Relaxed structures from a DFT study of randomly placed Si atoms on W sites in W (Im-3m); 3.0 per 100 lattice sites

They can include metastable forms, forms that only their symmetry keeps from distorting, and reference structures, such as a clean host or a free molecule. Many lattices were held, and may come from another functional. Learned potentials proposed many of the starting structures, and made any amorphous part.

A periodic cell (6 Si and 194 W atoms), relaxed in PBEsol with the lattice free:
200
Lattice="-3.133 -6.2742 -12.5517 3.1299 -12.5514 6.2782 -14.1234 -1.5749 4.7163" pbc="T T T"
W -4.71 -7.852 -10.98
W -6.284 -9.415 -9.412
W -3.139 -9.414 -9.411
W -6.274 -6.275 -9.408
W -3.13 -6.275 -9.417
W -1.565 -10.981 -7.857
W -10.985 -7.856 -7.86
W -1.573 -14.12 -7.844
W -7.849 -10.978 -7.824
W -4.715 -10.987 -7.841
W -14.115 -7.858 -7.839
W -4.714 -7.85 -7.843
W -7.853 -7.846 -7.844
W -1.569 -7.841 -7.842
W -4.708 -4.707 -7.841
W -6.28 -15.69 -6.269
W -3.145 -15.69 -6.273
W -12.555 -12.554 -6.266
W -9.422 -12.556 -6.278
W -6.279 -12.558 -6.269
W -3.136 -12.552 -6.27
W -15.688 -9.421 -6.266
W -12.556 -9.411 -6.291
W -9.426 -9.413 -6.277
W -6.281 -9.413 -6.276
W -3.139 -9.417 -6.272
W -12.548 -6.266 -6.273
W -9.423 -6.281 -6.274
W -6.286 -6.276 -6.27
W -3.14 -6.279 -6.272
W -7.847 -17.266 -4.712
W -4.712 -17.257 -4.7
W -1.568 -17.263 -4.705
W -14.119 -14.124 -4.696
W -10.982 -14.124 -4.707
W -7.85 -14.114 -4.699
W -4.714 -14.119 -4.705
W -1.563 -14.12 -4.7
W -14.112 -10.986 -4.699
W -10.96 -10.987 -4.696
Si -7.856 -10.984 -4.701
W -4.737 -10.981 -4.696
W -1.579 -10.98 -4.707
W -14.115 -7.852 -4.703
W -10.981 -7.851 -4.708
W -7.849 -7.864 -4.7
W -4.709 -7.844 -4.704
W -1.566 -7.841 -4.698
W -7.844 -4.705 -4.703
W -4.708 -4.706 -4.7
W -1.563 -4.705 -4.709
W -9.412 -18.848 -3.136
W -6.283 -18.82 -3.134
W -12.549 -15.696 -3.132
W -9.416 -15.701 -3.109
W -6.286 -15.688 -3.129
W -3.148 -15.685 -3.131
W -0.004 -15.687 -3.137
W -12.55 -12.559 -3.128
W -9.417 -12.561 -3.129
W -6.281 -12.558 -3.127
W -3.143 -12.55 -3.133
W -0.006 -12.549 -3.137
W -12.552 -9.422 -3.144
W -9.418 -9.409 -3.126
W -6.276 -9.416 -3.131
W -3.136 -9.414 -3.134
W -15.685 -6.278 -3.138
W -12.548 -6.281 -3.122
W -9.418 -6.27 -3.137
W -6.285 -6.274 -3.125
W -3.145 -6.28 -3.131
W -6.279 -3.143 -3.133
W -3.143 -3.139 -3.132
W -14.12 -17.265 -1.561
W -10.983 -17.264 -1.569
W -7.848 -17.265 -1.569
W -4.718 -17.261 -1.567
W -14.119 -14.125 -1.56
W -10.98 -14.12 -1.569
W -7.843 -14.118 -1.564
W -4.714 -14.121 -1.564
W -1.579 -14.118 -1.562
W -14.119 -10.988 -1.561
W -10.98 -10.981 -1.563
W -7.847 -10.982 -1.584
W -1.57 -10.984 -1.564
W -14.117 -7.849 -1.569
W -10.977 -7.843 -1.568
W -7.848 -7.848 -1.556
W -4.714 -7.848 -1.568
W -1.577 -7.849 -1.563
W -14.112 -4.711 -1.559
W -10.976 -4.704 -1.561
W -7.849 -4.707 -1.559
W -4.708 -4.704 -1.558
W -1.552 -4.71 -1.566
W -1.559 -1.57 -1.568
W -4.714 -10.986 -1.542
W -12.548 -18.839 0.005
W -12.529 -15.699 0.011
Si -9.412 -15.686 0
W -6.308 -15.697 0.005
W -3.154 -15.692 0.009
W -0.001 -15.689 0.005
W -12.552 -12.555 0.009
W -9.418 -12.575 0.011
W -6.288 -12.558 0.005
W -3.145 -12.553 0.003
W 0.001 -12.549 0
W -12.55 -9.413 0.007
W -9.42 -9.423 0.01
W -6.29 -9.407 0.006
W -3.143 -9.407 0.001
W -0.002 -9.414 0.001
W -12.545 -6.274 0.035
W -9.416 -6.281 0.008
W -6.285 -6.272 0.011
W -3.149 -6.271 0.008
W -0.007 -6.28 0.005
W -9.414 -3.14 0.028
W -6.28 -3.129 0.003
W -3.142 -3.138 0.006
W -0.008 -3.138 0.004
Si -7.807 -1.526 1.541
W -10.985 -17.269 1.576
W -7.846 -17.265 1.581
W -10.987 -14.121 1.578
W -7.843 -14.118 1.582
W -4.713 -14.097 1.579
W -1.575 -14.119 1.573
W 1.568 -14.122 1.576
W -14.121 -10.99 1.579
W -10.973 -10.985 1.577
W -7.825 -10.98 1.571
Si -4.724 -10.987 1.576
W -1.598 -10.979 1.576
W 1.56 -10.986 1.568
W -14.125 -7.85 1.577
W -10.98 -7.853 1.572
W -4.714 -7.864 1.572
W -7.846 -7.841 1.581
W -1.573 -7.841 1.571
W -14.124 -4.711 1.576
W -10.982 -4.709 1.579
W -7.853 -4.687 1.582
W -4.715 -4.716 1.585
W -1.574 -4.708 1.568
W -4.723 -1.571 1.567
W -9.414 -15.693 3.129
W -9.416 -12.555 3.149
W -6.288 -12.558 3.142
W -3.146 -12.557 3.145
W -0.002 -12.556 3.141
W -12.551 -12.548 3.144
W -12.558 -9.4 3.146
W -9.423 -9.405 3.142
W -3.143 -9.41 3.148
W 0.001 -9.416 3.137
Si -12.547 -6.273 3.148
W -9.439 -6.263 3.146
W -6.298 -6.27 3.14
W -3.151 -6.274 3.142
W -0.009 -6.277 3.144
W -12.533 -3.166 3.148
W -6.305 -3.132 3.132
W -12.556 -15.691 3.154
W -6.285 -15.693 3.151
W -6.29 -9.412 3.151
Si -9.458 -3.192 3.193
W -10.981 -14.127 4.719
W -7.842 -14.122 4.719
W -4.714 -14.119 4.725
W -1.579 -14.118 4.708
W -10.983 -10.993 4.712
W -7.844 -10.988 4.717
W -4.714 -10.98 4.692
W -1.578 -10.981 4.713
W 1.567 -10.986 4.707
W -10.979 -7.856 4.718
W -7.841 -7.853 4.717
W -4.717 -7.839 4.712
W -1.583 -7.847 4.707
W -10.991 -4.718 4.725
W -7.852 -4.717 4.721
W -14.122 -1.575 4.714
W -9.419 -15.695 6.283
W -9.416 -12.559 6.291
W -6.274 -12.553 6.282
W -0.003 -12.553 6.277
W -3.139 -12.542 6.28
W -12.556 -9.417 6.283
W -9.416 -9.419 6.279
W -6.284 -9.415 6.292
W -12.559 -6.281 6.263
W -10.981 -14.127 7.852
W -7.823 -14.127 7.859
W -10.977 -10.991 7.853
W -7.841 -10.991 7.853
W -9.414 -12.571 9.426

A periodic cell (6 Si and 194 W atoms), relaxed in PBEsol with the lattice free:
200
Lattice="0.0085 -6.275 -12.5556 -12.5561 -6.2671 3.1433 -6.2812 12.5477 -6.2724" pbc="T T T"
W -6.275 6.271 -18.805
W -7.843 4.699 -17.263
W -15.689 0.005 -15.684
W -12.548 0.003 -15.683
W -9.41 -0.002 -15.684
W -12.551 3.137 -15.686
W -9.406 3.135 -15.685
W -6.27 3.153 -15.691
Si -6.274 6.273 -15.685
W -17.252 -1.573 -14.12
W -14.112 -1.57 -14.116
W -10.973 -1.566 -14.116
W -7.82 -1.566 -14.118
Si -4.714 -1.566 -14.123
W -4.7 1.545 -14.122
W -17.26 1.576 -14.12
W -14.118 1.574 -14.114
W -10.978 1.565 -14.113
W -7.838 1.563 -14.105
W -10.987 4.706 -14.112
W -7.847 4.699 -14.114
W -4.699 4.69 -14.111
W -3.127 -3.144 -12.553
W -6.276 -0.002 -12.553
W -6.272 3.135 -12.555
W -6.271 6.267 -12.565
W -15.686 -6.265 -12.544
W -12.544 -6.264 -12.55
W -15.691 -3.13 -12.545
W -12.549 -3.136 -12.546
W -9.415 -3.131 -12.542
W -6.277 -3.14 -12.547
W -15.709 0.001 -12.547
W -12.554 -0.005 -12.542
W -9.412 0.002 -12.546
W -3.133 0.004 -12.548
W -15.692 3.137 -12.544
W -12.546 3.138 -12.542
W -9.406 3.139 -12.545
W -9.412 6.272 -12.547
W -6.275 9.404 -12.55
W -14.142 -7.835 -10.98
W -10.991 -7.84 -10.985
W -7.84 -7.839 -10.985
W -4.702 -7.838 -10.984
W -14.123 -4.701 -10.991
W -10.981 -4.703 -10.988
W -7.837 -4.7 -10.992
W -4.703 -4.696 -10.988
W -1.571 -4.699 -10.992
W -14.117 -1.566 -10.978
W -10.981 -1.556 -10.98
W -7.841 -1.562 -10.984
W -4.701 -1.566 -11.008
W -1.568 -1.567 -10.988
W -17.258 1.574 -10.973
W -14.114 1.568 -10.963
W -10.973 1.572 -10.971
W -7.839 1.567 -10.971
W -4.708 1.571 -10.986
W -14.118 4.708 -10.976
W -10.976 4.699 -10.972
W -7.839 4.695 -10.975
W -4.705 4.7 -10.969
W -7.846 7.835 -10.975
W -12.547 -9.406 -9.412
W -9.411 -9.402 -9.41
W -12.549 -6.265 -9.417
W -6.263 -6.267 -9.42
W -3.111 -6.273 -9.418
W -9.413 -6.249 -9.414
W -15.685 -3.124 -9.411
W -12.533 -3.124 -9.41
Si -9.41 -3.13 -9.415
W -6.293 -3.134 -9.416
W -3.145 -3.137 -9.416
W -15.684 0.005 -9.413
W -12.542 0.009 -9.406
W -9.4 -0.015 -9.409
W -6.269 -0.011 -9.419
W -3.132 -0.002 -9.416
W -15.694 3.137 -9.411
W -12.554 3.138 -9.402
W -9.415 3.126 -9.388
W -6.27 3.129 -9.419
W -12.547 6.27 -9.406
W -9.413 6.269 -9.404
W -6.283 6.267 -9.414
W -6.279 9.404 -9.409
W -4.707 -1.569 -7.858
Si -7.804 1.531 -7.886
W -10.981 -7.835 -7.844
W -7.844 -7.838 -7.844
W -14.127 -4.703 -7.843
W -10.989 -4.699 -7.84
W -7.838 -4.693 -7.845
W -4.704 -4.706 -7.847
W -1.568 -4.704 -7.845
W -14.124 -1.562 -7.84
W -10.981 -1.552 -7.837
W -1.569 -1.567 -7.848
W -7.847 -1.549 -7.846
W -17.257 1.569 -7.834
W -14.114 1.57 -7.817
W -10.962 1.579 -7.828
W -4.725 1.569 -7.846
W -17.261 4.706 -7.836
W -14.124 4.706 -7.835
W -10.984 4.701 -7.828
W -7.846 4.687 -7.835
W -4.706 4.702 -7.834
W -10.987 7.839 -7.84
W -7.838 7.836 -7.837
W -12.552 -9.425 -6.275
W -12.553 -6.271 -6.283
W -9.414 -6.267 -6.277
W -6.277 -6.267 -6.277
W -15.688 -3.135 -6.275
W -12.548 -3.127 -6.274
W -9.412 -3.124 -6.301
W -6.273 -3.133 -6.282
W -3.133 -3.137 -6.281
W -15.698 0 -6.274
W -12.547 0.008 -6.276
W -9.41 0.025 -6.287
W -6.28 0 -6.284
W -3.141 0.001 -6.278
W -15.689 3.145 -6.273
W -12.538 3.137 -6.268
W -6.297 3.137 -6.283
W -3.147 3.137 -6.278
W -15.696 6.277 -6.266
W -12.556 6.275 -6.27
W -9.415 6.258 -6.266
W -6.286 6.269 -6.273
W -9.414 9.405 -6.27
W -6.281 9.404 -6.269
Si -9.456 3.184 -6.218
W -10.981 -7.832 -4.704
W -14.132 -4.689 -4.703
W -10.986 -4.692 -4.704
W -7.846 -4.697 -4.708
W -4.704 -4.706 -4.709
W -10.984 -1.554 -4.71
W -7.85 -1.557 -4.713
W -4.717 -1.558 -4.715
W -1.57 -1.57 -4.708
W -14.121 -1.538 -4.706
W -17.245 1.571 -4.697
Si -14.129 1.573 -4.697
W -11 1.583 -4.703
W -7.86 1.577 -4.723
W -4.716 1.58 -4.71
W -1.577 1.572 -4.706
W -17.263 4.707 -4.7
W -14.127 4.687 -4.693
W -10.996 4.711 -4.689
W -7.849 4.707 -4.695
W -4.713 4.705 -4.693
W -14.13 7.836 -4.697
W -10.986 7.847 -4.699
W -7.844 7.837 -4.696
W -4.708 7.831 -4.704
W -12.556 -6.268 -3.141
W -9.41 -6.274 -3.135
W -12.562 -3.127 -3.135
W -9.42 -3.125 -3.149
W -6.278 -3.132 -3.14
W -3.135 -3.138 -3.138
W -15.706 0.001 -3.131
W -12.549 0.007 -3.135
W -9.415 0.014 -3.141
W -6.286 0.007 -3.141
W -3.146 0.002 -3.139
W -15.705 3.146 -3.12
W -12.555 3.142 -3.131
W -9.418 3.143 -3.139
W -6.29 3.137 -3.139
W -3.141 3.136 -3.143
W -6.285 6.282 -3.14
W -10.99 -4.698 -1.567
W -7.846 -4.699 -1.568
W -14.136 -1.558 -1.567
W -10.993 -1.553 -1.575
W -7.851 -1.556 -1.573
W -4.704 -1.561 -1.568
W -1.567 -1.571 -1.57
W -14.128 1.573 -1.58
W -10.993 1.576 -1.569
W -7.849 1.578 -1.577
W -4.716 1.593 -1.569
W -1.575 1.571 -1.572
W -12.557 -6.267 0.013
W -12.557 -3.124 0.003
W -9.418 -3.131 0.005
W -6.275 -3.131 0.002
W -9.419 0.011 0
W -6.283 0.007 -0.001
W -3.143 -0.001 0.001
W -10.988 -4.699 1.571

A periodic cell (6 Si and 194 W atoms), relaxed in PBEsol with the lattice free:
200
Lattice="-0.0002 12.5509 6.2751 0.0017 6.2747 -12.5487 -15.6858 -0.0006 0.0018" pbc="T T T"
W -14.12 7.842 -10.989
W -10.978 7.838 -10.985
W -7.837 7.836 -10.987
W -4.704 7.847 -10.98
W -1.569 7.856 -10.982
W -12.543 6.27 -9.407
W -9.407 6.269 -9.411
W -6.273 6.257 -9.408
W -3.14 6.25 -9.412
W 0 6.275 -9.414
W -12.55 9.411 -9.409
W -9.407 9.411 -9.408
W -6.27 9.408 -9.408
W -3.136 9.4 -9.419
W 0 9.411 -9.411
W -3.141 12.55 -9.406
W -6.276 12.554 -9.402
W -1.567 14.123 -7.865
W -14.119 4.698 -7.837
W -10.981 4.704 -7.847
W -7.838 4.706 -7.841
W -4.705 4.704 -7.843
W -1.566 4.704 -7.844
W -14.117 7.839 -7.843
W -10.979 7.84 -7.844
W -7.839 7.842 -7.841
W -4.706 7.844 -7.839
W -1.57 7.842 -7.841
W -14.121 10.989 -7.847
W -10.979 10.98 -7.836
W -7.838 10.984 -7.844
W -4.702 10.984 -7.846
W -1.573 10.984 -7.84
W -14.117 14.125 -7.841
W -10.976 14.121 -7.836
W -7.84 14.125 -7.84
W -4.704 14.12 -7.844
W -12.551 6.268 -6.27
W -9.401 6.252 -6.273
W -6.267 6.261 -6.274
W -3.137 6.27 -6.275
W -0.007 6.266 -6.277
W -12.545 9.412 -6.268
W -9.405 9.405 -6.265
W -6.27 9.406 -6.267
W -3.14 9.417 -6.271
W -0.005 9.41 -6.272
W -9.405 12.549 -6.269
W -12.55 12.553 -6.272
W -3.14 12.552 -6.265
W -0.005 12.552 -6.265
W -12.549 15.687 -6.271
W -9.405 15.684 -6.258
W -6.269 15.689 -6.275
W -0.003 15.69 -6.274
W -6.27 12.553 -6.245
W -3.139 15.684 -6.249
W -14.12 4.703 -4.703
W -10.983 4.698 -4.699
W -7.834 4.708 -4.704
W -4.705 4.704 -4.704
W -1.566 4.707 -4.702
W -14.117 7.839 -4.698
W -10.977 7.847 -4.704
W -7.839 7.841 -4.7
W -4.705 7.837 -4.705
W -1.572 7.848 -4.693
W -14.119 10.983 -4.702
W -10.979 10.983 -4.689
W -7.844 10.979 -4.703
W -4.702 10.975 -4.705
W -1.569 10.98 -4.703
W -14.111 14.116 -4.7
W -10.979 14.118 -4.699
W -7.843 14.122 -4.703
W -4.706 14.121 -4.708
W -1.564 14.116 -4.716
W -14.113 17.253 -4.705
W -10.974 17.25 -4.715
W -7.842 17.253 -4.705
W -4.71 17.26 -4.706
W -1.565 17.263 -4.711
W -9.399 3.137 -3.164
W -12.556 3.138 -3.142
W -6.252 3.133 -3.143
Si -3.138 3.142 -3.136
W -0.024 3.134 -3.137
W -3.14 6.25 -3.14
W -12.548 6.272 -3.136
W -9.41 6.275 -3.136
W -6.272 6.276 -3.143
W -0.001 6.271 -3.144
W -12.55 9.413 -3.132
W -9.407 9.415 -3.134
W -6.276 9.432 -3.128
W -3.14 9.415 -3.136
W 0.001 9.412 -3.135
W -12.535 12.554 -3.133
W -9.382 12.551 -3.133
Si -6.286 12.568 -3.116
W -3.162 12.576 -3.132
W -0.009 12.55 -3.127
W -12.555 15.686 -3.134
W -9.398 15.682 -3.108
W -6.248 15.66 -3.135
Si -3.14 15.684 -3.132
W -0.024 15.686 -3.139
W -14.112 1.567 -1.579
W -10.979 1.569 -1.575
W -7.845 1.567 -1.576
W -4.71 1.565 -1.571
W -1.563 1.564 -1.567
W -14.115 4.71 -1.568
W -10.98 4.707 -1.567
W -7.843 4.706 -1.569
W -4.71 4.714 -1.564
W -1.565 4.716 -1.562
W -14.118 7.847 -1.558
W -10.977 7.846 -1.567
W -7.841 7.842 -1.565
W -4.704 7.847 -1.565
W -14.119 10.984 -1.56
W -7.844 10.979 -1.561
W -4.7 10.979 -1.56
W -1.569 10.984 -1.566
W -14.117 14.112 -1.563
W -10.981 14.115 -1.564
W -7.842 14.12 -1.562
W -4.704 14.116 -1.566
W -1.564 14.115 -1.568
W -1.569 7.853 -1.543
W -10.983 10.98 -1.541
W -12.552 0 0.003
W -12.551 3.14 -0.002
W -9.409 3.137 -0.012
W -6.269 3.138 -0.002
W -3.137 3.136 -0.023
W -0.003 3.134 -0.001
W -12.548 6.274 -0.001
W -9.407 6.277 0
W -6.274 6.28 -0.005
W -3.141 6.275 -0.005
W -0.001 6.276 -0.005
W -12.548 9.41 0.001
W -9.402 9.419 -0.004
W -6.272 9.422 0.002
W -3.144 9.422 -0.003
W -0.003 9.422 -0.003
W -12.553 12.552 0.001
W -9.402 12.57 0
W -6.266 12.558 -0.022
W -3.141 12.556 0
W -0.009 12.558 0.005
W -15.682 15.684 0.002
W -12.526 15.685 -0.001
Si -9.399 15.679 -0.004
W -6.294 15.682 -0.002
W -3.148 15.684 -0.003
W -14.123 4.71 1.565
W -10.98 4.714 1.57
W -7.839 4.704 1.565
W -4.704 4.71 1.572
W -1.571 4.729 1.573
W -14.143 7.848 1.574
W -7.833 7.849 1.572
W -4.68 7.848 1.57
Si -1.574 7.849 1.567
W -10.989 7.873 1.572
W -14.093 10.985 1.57
Si -10.974 10.981 1.566
W -7.866 10.987 1.572
W -4.716 10.985 1.57
W -1.564 10.961 1.565
W -14.117 14.118 1.565
W -10.979 14.095 1.569
W -7.845 14.12 1.565
W -4.707 14.118 1.569
W -1.568 14.108 1.567
W -15.684 6.277 3.142
W -12.546 6.275 3.136
W -9.41 6.275 3.139
W -12.551 9.409 3.141
W -9.405 9.409 3.142
W -6.274 9.417 3.138
W -0.002 9.418 3.137
W -12.552 12.552 3.138
W -9.409 12.554 3.136
W -6.271 12.552 3.124
W -3.141 12.577 3.134
W -0.004 12.553 3.136
W -3.143 9.432 3.15
W -14.123 10.981 4.702
W -10.981 10.985 4.68
W -7.839 10.985 4.707
W -4.705 10.975 4.704
W -1.57 10.981 4.701
W -9.405 12.548 6.276
W -3.138 12.545 6.272
W -0.006 12.549 6.27
W -6.27 12.55 6.271
